Relaxed structures: Pm-3m BaSnO3(100) on Immm CsO(011)

5 cells of BaSnO3(100) on 4 of CsO(011), with [010] along [100]; the film is strained by +3.8% and −4.6% in the plane and +0.6% along its normal. The learned potential PET-MAD placed the film on the substrate, for up to three pairs of terminations. DFT then relaxed up to 6 Å on each side of the interface, with the rest of the substrate held and the rest of the film rigid, and the same atoms of each slab alone.

The interface (25 Ba, 32 Cs, 107 O and 25 Sn atoms), relaxed in r2SCAN+rVV10:
189
Lattice="4.2807 0 0 0 19.6747 0 0 0 53.76" pbc="T T F"
Cs 4.264 1.579 7.415
Cs 2.123 6.498 7.415
Cs 4.264 11.416 7.415
Cs 2.123 16.335 7.415
O 4.261 4.653 8.138
O 2.12 9.572 8.138
O 4.261 14.49 8.138
O 2.12 19.409 8.138
O 2.122 0.745 9.254
O 4.262 5.663 9.254
O 2.122 10.582 9.254
O 4.262 15.501 9.254
Cs 2.127 3.758 9.897
Cs 4.268 8.676 9.897
Cs 2.127 13.595 9.897
Cs 4.268 18.514 9.897
Cs 2.14 0.898 12.36
Cs 0 5.817 12.36
Cs 2.14 10.735 12.36
Cs 0 15.654 12.36
O 2.14 3.91 12.995
O 0 8.829 12.995
O 2.14 13.748 12.995
O 0 18.667 12.995
O 2.14 4.888 14.141
O 0 9.807 14.141
O 2.14 14.726 14.141
O 0 19.644 14.141
Cs 0 2.982 14.777
Cs 2.14 7.901 14.777
Cs 0 12.82 14.777
Cs 2.14 17.738 14.777
Cs 0 0.122 17.217
Cs 2.14 5.04 17.217
Cs 0 9.959 17.217
Cs 2.14 14.878 17.217
O 0 3.135 17.852
O 2.14 8.053 17.852
O 0 12.972 17.852
O 2.14 17.891 17.852
O 0 4.112 18.998
O 2.14 9.031 18.998
O 0 13.95 18.998
O 2.14 18.868 18.998
Cs 2.14 2.206 19.634
Cs 0 7.125 19.634
Cs 2.14 12.044 19.634
Cs 0 16.962 19.634
Cs 0.333 4.463 22.027
Cs 1.921 9.222 22.059
Cs 0.162 13.954 22.079
Cs 1.798 18.893 22.504
O 2.546 2.568 22.728
O 2.418 12.053 22.744
O 3.89 16.867 22.719
O 3.972 7.352 22.773
O 2.548 3.664 23.685
O 3.987 8.409 23.765
O 2.413 13.049 23.785
O 3.84 17.628 23.929
Cs 0.575 2.115 24.865
Cs 1.651 6.607 24.862
Cs 0.573 11.093 24.898
Cs 1.52 15.663 24.874
O 3.205 2.988 27.276
O 3.268 14.896 27.272
O 3.198 10.937 27.436
O 3.253 6.918 27.45
O 3.231 18.796 27.559
Sn 3.246 4.934 27.728
O 1.098 4.955 27.745
O 1.094 8.932 27.652
Sn 3.236 8.927 27.669
O 1.074 12.912 27.715
Sn 3.203 12.933 27.686
Sn 3.281 16.833 27.749
O 1.07 1.091 27.834
Sn 3.194 1.072 27.799
O 1.123 16.806 27.801
Ba 1.094 6.971 29.672
O 3.234 8.935 29.715
Ba 1.088 10.914 29.657
O 3.223 12.932 29.728
Ba 1.094 14.843 29.738
Ba 1.095 18.771 29.732
O 3.221 1.132 29.801
Ba 1.087 3.04 29.781
O 3.235 4.939 29.756
O 3.249 16.766 29.771
O 1.089 1.069 31.85
O 3.232 3.041 31.837
O 1.092 5.013 31.828
Sn 3.232 5.01 31.836
O 3.233 6.973 31.756
O 1.092 8.941 31.808
Sn 3.232 8.942 31.809
O 3.231 10.91 31.751
O 1.09 12.87 31.815
Sn 3.23 12.873 31.821
O 3.233 14.84 31.818
O 1.096 16.811 31.838
Sn 3.236 16.808 31.84
O 3.233 18.777 31.771
Sn 3.23 1.071 31.854
O 3.232 1.071 33.892
Ba 1.092 3.038 33.892
O 3.232 5.006 33.892
Ba 1.092 6.973 33.892
O 3.232 8.941 33.892
Ba 1.092 10.908 33.892
O 3.232 12.876 33.892
Ba 1.092 14.843 33.892
O 3.232 16.811 33.892
Ba 1.092 18.778 33.892
O 1.092 1.071 35.965
Sn 3.232 1.071 35.965
O 3.232 3.038 35.965
O 1.092 5.006 35.965
Sn 3.232 5.006 35.965
O 3.232 6.973 35.965
O 1.092 8.941 35.965
Sn 3.232 8.941 35.965
O 3.232 10.908 35.965
O 1.092 12.876 35.965
Sn 3.232 12.876 35.965
O 3.232 14.843 35.965
O 1.092 16.811 35.965
Sn 3.232 16.811 35.965
O 3.232 18.778 35.965
O 3.232 1.071 38.038
Ba 1.092 3.038 38.038
O 3.232 5.006 38.038
Ba 1.092 6.973 38.038
O 3.232 8.941 38.038
Ba 1.092 10.908 38.038
O 3.232 12.876 38.038
Ba 1.092 14.843 38.038
O 3.232 16.811 38.038
Ba 1.092 18.778 38.038
O 1.092 1.071 40.111
Sn 3.232 1.071 40.111
O 3.232 3.038 40.111
O 1.092 5.006 40.111
Sn 3.232 5.006 40.111
O 3.232 6.973 40.111
O 1.092 8.941 40.111
Sn 3.232 8.941 40.111
O 3.232 10.908 40.111
O 1.092 12.876 40.111
Sn 3.232 12.876 40.111
O 3.232 14.843 40.111
O 1.092 16.811 40.111
Sn 3.232 16.811 40.111
O 3.232 18.778 40.111
O 3.231 1.071 42.181
Ba 1.09 3.037 42.153
O 3.231 5.006 42.181
Ba 1.09 6.972 42.153
O 3.231 8.941 42.181
Ba 1.09 10.907 42.153
O 3.231 12.876 42.181
Ba 1.09 14.842 42.153
O 3.231 16.811 42.181
Ba 1.09 18.776 42.153
O 3.231 3.038 44.211
O 3.231 6.973 44.211
O 3.231 10.908 44.211
O 3.231 14.843 44.211
O 3.231 18.777 44.211
O 1.091 1.07 44.262
Sn 3.232 1.071 44.263
O 1.091 5.005 44.262
Sn 3.232 5.006 44.263
O 1.091 8.94 44.262
Sn 3.232 8.941 44.263
O 1.091 12.875 44.262
Sn 3.232 12.876 44.263
O 1.091 16.81 44.262
Sn 3.232 16.81 44.263
Ba 1.093 3.038 46.193
Ba 1.093 6.973 46.193
Ba 1.093 10.908 46.193
Ba 1.093 14.843 46.193
Ba 1.093 18.778 46.193
O 3.228 1.069 46.306
O 3.228 5.004 46.306
O 3.228 8.939 46.306
O 3.228 12.874 46.306
O 3.228 16.809 46.306

The strained slab of Pm-3m BaSnO3(100) alone (25 Ba, 75 O and 25 Sn atoms), relaxed in r2SCAN+rVV10:
125
Lattice="4.2807 0 0 0 19.6747 0 0 0 32" pbc="T T F"
O 3.233 3.042 6.618
O 3.234 6.977 6.625
O 3.234 10.912 6.62
O 3.233 14.847 6.62
O 3.233 18.782 6.62
Sn 3.232 1.075 6.83
Sn 3.232 5.009 6.83
Sn 3.232 8.945 6.83
Sn 3.232 12.88 6.83
Sn 3.232 16.814 6.83
O 1.092 1.074 6.915
O 1.092 5.009 6.915
O 1.092 8.944 6.914
O 1.092 12.879 6.915
O 1.092 16.814 6.915
Ba 1.092 3.041 8.814
Ba 1.091 6.976 8.813
Ba 1.091 10.912 8.814
Ba 1.092 14.847 8.814
Ba 1.091 18.781 8.814
O 3.232 1.075 8.853
O 3.232 5.008 8.853
O 3.232 8.946 8.853
O 3.232 12.879 8.853
O 3.232 16.814 8.853
O 1.092 1.075 10.934
Sn 3.232 1.074 10.928
O 3.233 3.042 10.902
O 1.092 5.01 10.934
Sn 3.232 5.009 10.928
O 3.234 6.977 10.9
O 1.092 8.944 10.934
Sn 3.232 8.944 10.928
O 3.234 10.912 10.902
O 1.092 12.88 10.934
Sn 3.232 12.879 10.928
O 3.234 14.847 10.901
O 1.092 16.814 10.934
Sn 3.232 16.814 10.928
O 3.234 18.782 10.901
O 3.232 1.075 12.988
Ba 1.092 3.042 12.988
O 3.232 5.01 12.988
Ba 1.092 6.977 12.988
O 3.232 8.945 12.988
Ba 1.092 10.912 12.988
O 3.232 12.88 12.988
Ba 1.092 14.847 12.988
O 3.232 16.814 12.988
Ba 1.092 18.782 12.988
O 1.092 1.075 15.062
Sn 3.232 1.075 15.062
O 3.232 3.042 15.062
O 1.092 5.01 15.062
Sn 3.232 5.01 15.062
O 3.232 6.977 15.062
O 1.092 8.945 15.062
Sn 3.232 8.945 15.062
O 3.232 10.912 15.062
O 1.092 12.88 15.062
Sn 3.232 12.88 15.062
O 3.232 14.847 15.062
O 1.092 16.814 15.062
Sn 3.232 16.814 15.062
O 3.232 18.782 15.062
O 3.232 1.075 17.135
Ba 1.092 3.042 17.135
O 3.232 5.01 17.135
Ba 1.092 6.977 17.135
O 3.232 8.945 17.135
Ba 1.092 10.912 17.135
O 3.232 12.88 17.135
Ba 1.092 14.847 17.135
O 3.232 16.814 17.135
Ba 1.092 18.782 17.135
O 1.092 1.075 19.208
Sn 3.232 1.075 19.208
O 3.232 3.042 19.208
O 1.092 5.01 19.208
Sn 3.232 5.01 19.208
O 3.232 6.977 19.208
O 1.092 8.945 19.208
Sn 3.232 8.945 19.208
O 3.232 10.912 19.208
O 1.092 12.88 19.208
Sn 3.232 12.88 19.208
O 3.232 14.847 19.208
O 1.092 16.814 19.208
Sn 3.232 16.814 19.208
O 3.232 18.782 19.208
Ba 1.09 3.04 21.25
Ba 1.09 6.975 21.25
Ba 1.09 10.91 21.25
Ba 1.09 14.845 21.25
Ba 1.09 18.78 21.25
O 3.231 1.075 21.278
O 3.231 5.01 21.278
O 3.231 8.945 21.278
O 3.231 12.88 21.278
O 3.231 16.815 21.278
O 3.231 3.041 23.307
O 3.231 6.976 23.307
O 3.231 10.911 23.307
O 3.231 14.846 23.307
O 3.231 18.781 23.307
O 1.091 1.074 23.358
Sn 3.232 1.074 23.359
O 1.091 5.009 23.358
Sn 3.232 5.009 23.359
O 1.091 8.944 23.358
Sn 3.232 8.944 23.359
O 1.091 12.879 23.358
Sn 3.232 12.879 23.359
O 1.091 16.814 23.358
Sn 3.232 16.814 23.359
Ba 1.093 3.042 25.29
Ba 1.093 6.977 25.29
Ba 1.093 10.912 25.29
Ba 1.093 14.847 25.29
Ba 1.093 18.782 25.29
O 3.228 1.073 25.403
O 3.228 5.008 25.403
O 3.228 8.943 25.403
O 3.228 12.878 25.403
O 3.228 16.813 25.403

The interface (25 Ba, 32 Cs, 107 O and 25 Sn atoms), relaxed in r2SCAN+rVV10:
189
Lattice="4.2807 0 0 0 19.6747 0 0 0 53.76" pbc="T T F"
Cs 4.264 1.579 7.394
Cs 2.123 6.498 7.394
Cs 4.264 11.416 7.394
Cs 2.123 16.335 7.394
O 4.261 4.653 8.118
O 2.12 9.572 8.118
O 4.261 14.49 8.118
O 2.12 19.409 8.118
O 2.122 0.745 9.233
O 4.262 5.663 9.233
O 2.122 10.582 9.233
O 4.262 15.501 9.233
Cs 2.127 3.758 9.876
Cs 4.268 8.676 9.876
Cs 2.127 13.595 9.876
Cs 4.268 18.514 9.876
Cs 2.14 0.898 12.339
Cs 0 5.817 12.339
Cs 2.14 10.735 12.339
Cs 0 15.654 12.339
O 2.14 3.91 12.975
O 0 8.829 12.975
O 2.14 13.748 12.975
O 0 18.667 12.975
O 2.14 4.888 14.121
O 0 9.807 14.121
O 2.14 14.726 14.121
O 0 19.644 14.121
Cs 0 2.982 14.756
Cs 2.14 7.901 14.756
Cs 0 12.82 14.756
Cs 2.14 17.738 14.756
Cs 0 0.122 17.196
Cs 2.14 5.04 17.196
Cs 0 9.959 17.196
Cs 2.14 14.878 17.196
O 0 3.135 17.832
O 2.14 8.053 17.832
O 0 12.972 17.832
O 2.14 17.891 17.832
O 0 4.112 18.978
O 2.14 9.031 18.978
O 0 13.95 18.978
O 2.14 18.868 18.978
Cs 2.14 2.206 19.613
Cs 0 7.125 19.613
Cs 2.14 12.044 19.613
Cs 0 16.962 19.613
Cs 0.053 4.266 22.044
Cs 1.934 19.117 22.031
Cs 2.101 9.082 22.081
Cs 0.167 14.051 22.218
O 2.392 12.087 22.72
O 2.242 2.371 22.773
O 4.163 7.178 22.763
O 3.99 17.218 22.788
O 2.248 3.438 23.818
O 3.995 18.313 23.81
O 4.165 8.195 23.853
O 2.397 13.009 23.895
Cs 0.168 1.543 24.55
Cs 1.937 6.261 24.535
Cs 0.339 11.129 24.502
Cs 1.759 16.509 24.578
O 1.049 1.8 27.499
O 1.054 5.78 27.483
O 1.049 9.776 27.524
O 1.082 17.52 27.542
Ba 3.155 3.799 27.594
Ba 3.279 7.809 27.605
O 1.043 13.658 27.588
Ba 3.104 11.733 27.69
Ba 3.253 15.559 27.732
Ba 3.188 19.48 27.651
Sn 1.048 1.832 29.546
O 3.193 1.829 29.548
Sn 1.06 5.776 29.533
O 3.197 5.776 29.537
O 1.06 3.803 29.573
O 1.048 7.747 29.574
Sn 1.054 9.715 29.571
O 3.194 9.716 29.573
Sn 1.048 13.641 29.623
O 3.19 13.643 29.627
Sn 1.069 17.569 29.589
O 3.207 17.568 29.589
O 1.059 19.536 29.6
O 1.061 11.678 29.674
O 1.055 15.607 29.684
O 1.053 1.84 31.642
O 1.056 5.771 31.636
Ba 3.195 3.809 31.66
Ba 3.195 7.73 31.668
O 1.054 9.686 31.655
Ba 3.195 11.66 31.7
O 1.052 13.64 31.679
Ba 3.196 15.615 31.71
O 1.062 17.594 31.663
Ba 3.198 19.555 31.682
Sn 1.056 1.836 33.724
O 3.196 1.836 33.724
O 1.056 3.804 33.724
Sn 1.056 5.771 33.724
O 3.196 5.771 33.724
O 1.056 7.739 33.724
Sn 1.056 9.706 33.724
O 3.196 9.706 33.724
O 1.056 11.674 33.724
Sn 1.056 13.641 33.724
O 3.196 13.641 33.724
O 1.056 15.609 33.724
Sn 1.056 17.576 33.724
O 3.196 17.576 33.724
O 1.056 19.544 33.724
O 1.056 1.836 35.797
Ba 3.196 3.804 35.797
O 1.056 5.771 35.797
Ba 3.196 7.739 35.797
O 1.056 9.706 35.797
Ba 3.196 11.674 35.797
O 1.056 13.641 35.797
Ba 3.196 15.609 35.797
O 1.056 17.576 35.797
Ba 3.196 19.544 35.797
Sn 1.056 1.836 37.871
O 3.196 1.836 37.871
O 1.056 3.804 37.871
Sn 1.056 5.771 37.871
O 3.196 5.771 37.871
O 1.056 7.739 37.871
Sn 1.056 9.706 37.871
O 3.196 9.706 37.871
O 1.056 11.674 37.871
Sn 1.056 13.641 37.871
O 3.196 13.641 37.871
O 1.056 15.609 37.871
Sn 1.056 17.576 37.871
O 3.196 17.576 37.871
O 1.056 19.544 37.871
O 1.056 1.836 39.944
Ba 3.196 3.804 39.944
O 1.056 5.771 39.944
Ba 3.196 7.739 39.944
O 1.056 9.706 39.944
Ba 3.196 11.674 39.944
O 1.056 13.641 39.944
Ba 3.196 15.609 39.944
O 1.056 17.576 39.944
Ba 3.196 19.544 39.944
Sn 1.055 1.836 42.005
O 3.198 1.837 41.999
O 1.065 3.803 42.027
Sn 1.055 5.771 42.005
O 3.198 5.772 41.999
O 1.065 7.738 42.027
Sn 1.055 9.706 42.005
O 3.198 9.707 41.999
O 1.065 11.673 42.027
Sn 1.055 13.641 42.005
O 3.198 13.641 41.999
O 1.065 15.608 42.027
Sn 1.055 17.576 42.005
O 3.198 17.576 41.999
O 1.065 19.543 42.027
O 1.057 1.837 44.08
Ba 3.193 3.801 44.127
O 1.057 5.771 44.08
Ba 3.193 7.736 44.127
O 1.057 9.706 44.08
Ba 3.193 11.671 44.127
O 1.057 13.641 44.08
Ba 3.193 15.606 44.127
O 1.057 17.576 44.08
Ba 3.193 19.541 44.127
O 3.195 1.834 46.015
O 3.195 5.769 46.015
O 3.195 9.704 46.015
O 3.195 13.639 46.015
O 3.195 17.574 46.015
Sn 1.052 1.838 46.108
Sn 1.052 5.773 46.108
Sn 1.052 9.707 46.108
Sn 1.052 13.643 46.108
Sn 1.052 17.577 46.108
O 1.064 3.804 46.331
O 1.064 7.739 46.331
O 1.064 11.674 46.331
O 1.064 15.609 46.331
O 1.064 19.544 46.331

The strained slab of Pm-3m BaSnO3(100) alone (25 Ba, 75 O and 25 Sn atoms), relaxed in r2SCAN+rVV10:
125
Lattice="4.2807 0 0 0 19.6747 0 0 0 32" pbc="T T F"
O 1.054 1.833 6.601
O 1.054 5.768 6.601
O 1.054 9.703 6.601
O 1.054 13.638 6.601
O 1.054 17.573 6.601
Ba 3.195 3.801 6.722
Ba 3.195 7.736 6.722
Ba 3.195 11.671 6.722
Ba 3.195 15.606 6.722
Ba 3.195 19.541 6.722
Sn 1.054 1.833 8.641
O 3.195 1.833 8.647
Sn 1.054 5.769 8.641
O 3.195 5.769 8.647
Sn 1.054 9.703 8.641
O 3.195 9.703 8.647
Sn 1.054 13.638 8.641
O 3.195 13.638 8.647
Sn 1.054 17.573 8.641
O 3.195 17.573 8.647
O 1.056 3.801 8.701
O 1.056 7.736 8.701
O 1.056 11.671 8.701
O 1.056 15.606 8.701
O 1.056 19.541 8.701
O 1.054 1.834 10.728
Ba 3.195 3.801 10.748
O 1.054 5.769 10.728
Ba 3.195 7.736 10.748
O 1.054 9.704 10.728
Ba 3.195 11.671 10.748
O 1.054 13.639 10.728
Ba 3.195 15.606 10.748
O 1.054 17.574 10.728
Ba 3.195 19.541 10.748
Sn 1.055 1.834 12.794
O 3.195 1.834 12.794
O 1.055 3.801 12.794
Sn 1.055 5.769 12.794
O 3.195 5.769 12.794
O 1.055 7.736 12.794
Sn 1.055 9.704 12.794
O 3.195 9.704 12.794
O 1.055 11.671 12.794
Sn 1.055 13.639 12.794
O 3.195 13.639 12.794
O 1.055 15.606 12.794
Sn 1.055 17.574 12.794
O 3.195 17.574 12.794
O 1.055 19.541 12.794
O 1.055 1.834 14.867
Ba 3.195 3.801 14.867
O 1.055 5.769 14.867
Ba 3.195 7.736 14.867
O 1.055 9.704 14.867
Ba 3.195 11.671 14.867
O 1.055 13.639 14.867
Ba 3.195 15.606 14.867
O 1.055 17.574 14.867
Ba 3.195 19.541 14.867
Sn 1.055 1.834 16.941
O 3.195 1.834 16.941
O 1.055 3.801 16.941
Sn 1.055 5.769 16.941
O 3.195 5.769 16.941
O 1.055 7.736 16.941
Sn 1.055 9.704 16.941
O 3.195 9.704 16.941
O 1.055 11.671 16.941
Sn 1.055 13.639 16.941
O 3.195 13.639 16.941
O 1.055 15.606 16.941
Sn 1.055 17.574 16.941
O 3.195 17.574 16.941
O 1.055 19.541 16.941
O 1.055 1.834 19.014
Ba 3.195 3.801 19.014
O 1.055 5.769 19.014
Ba 3.195 7.736 19.014
O 1.055 9.704 19.014
Ba 3.195 11.671 19.014
O 1.055 13.639 19.014
Ba 3.195 15.606 19.014
O 1.055 17.574 19.014
Ba 3.195 19.541 19.014
Sn 1.054 1.833 21.075
O 3.197 1.834 21.069
O 1.064 3.8 21.097
Sn 1.054 5.768 21.075
O 3.197 5.769 21.069
O 1.064 7.736 21.097
Sn 1.054 9.703 21.075
O 3.197 9.704 21.069
O 1.064 11.67 21.097
Sn 1.054 13.638 21.075
O 3.197 13.639 21.069
O 1.064 15.605 21.097
Sn 1.054 17.573 21.075
O 3.197 17.574 21.069
O 1.064 19.54 21.097
O 1.056 1.834 23.15
O 1.056 5.769 23.15
O 1.056 9.704 23.15
O 1.056 13.639 23.15
O 1.056 17.574 23.15
Ba 3.192 3.799 23.197
Ba 3.192 7.734 23.197
Ba 3.192 11.669 23.197
Ba 3.192 15.604 23.197
Ba 3.192 19.538 23.197
O 3.194 1.832 25.085
O 3.194 5.767 25.085
O 3.194 9.702 25.085
O 3.194 13.637 25.085
O 3.194 17.572 25.085
Sn 1.051 1.835 25.178
Sn 1.051 5.77 25.178
Sn 1.051 9.705 25.178
Sn 1.051 13.64 25.178
Sn 1.051 17.575 25.178
O 1.063 3.801 25.401
O 1.063 7.737 25.401
O 1.063 11.671 25.401
O 1.063 15.606 25.401
O 1.063 19.541 25.401
